Relaxed surfaces of NiPt (P4/mmm)

Miller indices refer to the conventional cell with roughly a = 2.7 Å, c = 3.6 Å. A slab's termination, or an adsorbate's site, needn't be the most stable one. Unless it was free, the lattice is the bulk crystal's, which may come from another functional.

A (101) slab (7 Ni and 7 Pt atoms, net moment 9.5 μB), relaxed in r2SCAN:
14
Lattice="2.7099 0 0 0 4.4839 0 0 0 27.174" pbc="T T F"
Pt 1.355 2.247 7.118
Ni 0 4.446 7.124
Ni 0 2.823 9.246
Pt 1.355 0.581 9.278
Ni 0 1.179 11.439
Pt 1.355 3.423 11.408
Pt 1.355 1.812 13.587
Ni 0 4.054 13.587
Ni 0 2.445 15.735
Pt 1.355 0.201 15.766
Ni 0 0.801 17.928
Pt 1.355 3.043 17.896
Ni 0 3.662 20.05
Pt 1.355 1.377 20.056

A (100) slab (12 Ni and 12 Pt atoms, net moment 15.7 μB), relaxed in r2SCAN:
24
Lattice="2.7099 0 0 0 7.1446 0 0 0 30.4796" pbc="T T F"
Ni 0 0 7.335
Pt 1.355 1.822 8.465
Pt 1.355 5.323 8.465
Ni 0 0 9.837
Ni 0 3.572 9.818
Pt 1.355 1.785 11.195
Pt 1.355 5.359 11.195
Ni 0 0 12.545
Ni 0 3.572 12.534
Pt 1.355 1.791 13.891
Pt 1.355 5.354 13.891
Ni 0 0 15.236
Ni 0 3.572 15.243
Pt 1.355 1.782 16.589
Pt 1.355 5.363 16.589
Ni 0 0 17.946
Ni 0 3.572 17.935
Pt 1.355 1.787 19.284
Pt 1.355 5.358 19.284
Ni 0 3.572 20.642
Ni 0 0 20.662
Pt 1.355 1.75 22.015
Pt 1.355 5.394 22.015
Ni 0 3.572 23.144

A (001) slab (8 Ni and 8 Pt atoms, net moment 10.5 μB), relaxed in r2SCAN:
16
Lattice="2.7099 0 0 0 5.4199 0 0 0 28.5092" pbc="T T F"
Ni 0 0 7.314
Pt 1.355 1.391 8.9
Pt 1.355 4.028 8.9
Ni 0 0 10.676
Ni 0 2.71 10.665
Pt 1.355 1.353 12.468
Pt 1.355 4.067 12.468
Ni 0 2.71 14.247
Ni 0 0 14.262
Pt 1.355 1.357 16.041
Pt 1.355 4.063 16.041
Ni 0 0 17.844
Ni 0 2.71 17.834
Pt 1.355 1.318 19.61
Pt 1.355 4.101 19.61
Ni 0 2.71 21.195

A (201) slab (18 Ni and 18 Pt atoms, net moment 24.7 μB), relaxed in r2SCAN:
36
Lattice="2.7099 0 0 0 15.2825 0 0 0 25.6221" pbc="T T F"
Pt 1.355 1.153 7.218
Ni 0 14.319 7.79
Ni 0 6.574 7.947
Pt 1.355 4.485 8.363
Pt 1.355 12.227 8.39
Ni 0 2.37 9.032
Ni 0 10.043 9.004
Pt 1.355 7.971 9.571
Pt 1.355 0.233 9.719
Ni 0 5.695 10.214
Ni 0 13.338 10.279
Pt 1.355 3.493 10.934
Pt 1.355 11.188 10.924
Ni 0 9.036 11.525
Ni 0 1.408 11.627
Pt 1.355 6.846 12.105
Pt 1.355 14.541 12.187
Ni 0 4.758 12.811
Ni 0 12.399 12.811
Pt 1.355 10.258 13.435
Pt 1.355 2.67 13.517
Ni 0 8.108 13.995
Ni 0 0.48 14.097
Pt 1.355 6.023 14.688
Pt 1.355 13.61 14.698
Ni 0 11.461 15.343
Ni 0 3.821 15.408
Pt 1.355 9.283 15.903
Pt 1.355 1.545 16.051
Ni 0 7.146 16.59
Ni 0 14.756 16.619
Pt 1.355 12.572 17.232
Pt 1.355 5.031 17.259
Ni 0 2.942 17.675
Ni 0 10.48 17.832
Pt 1.355 8.363 18.404
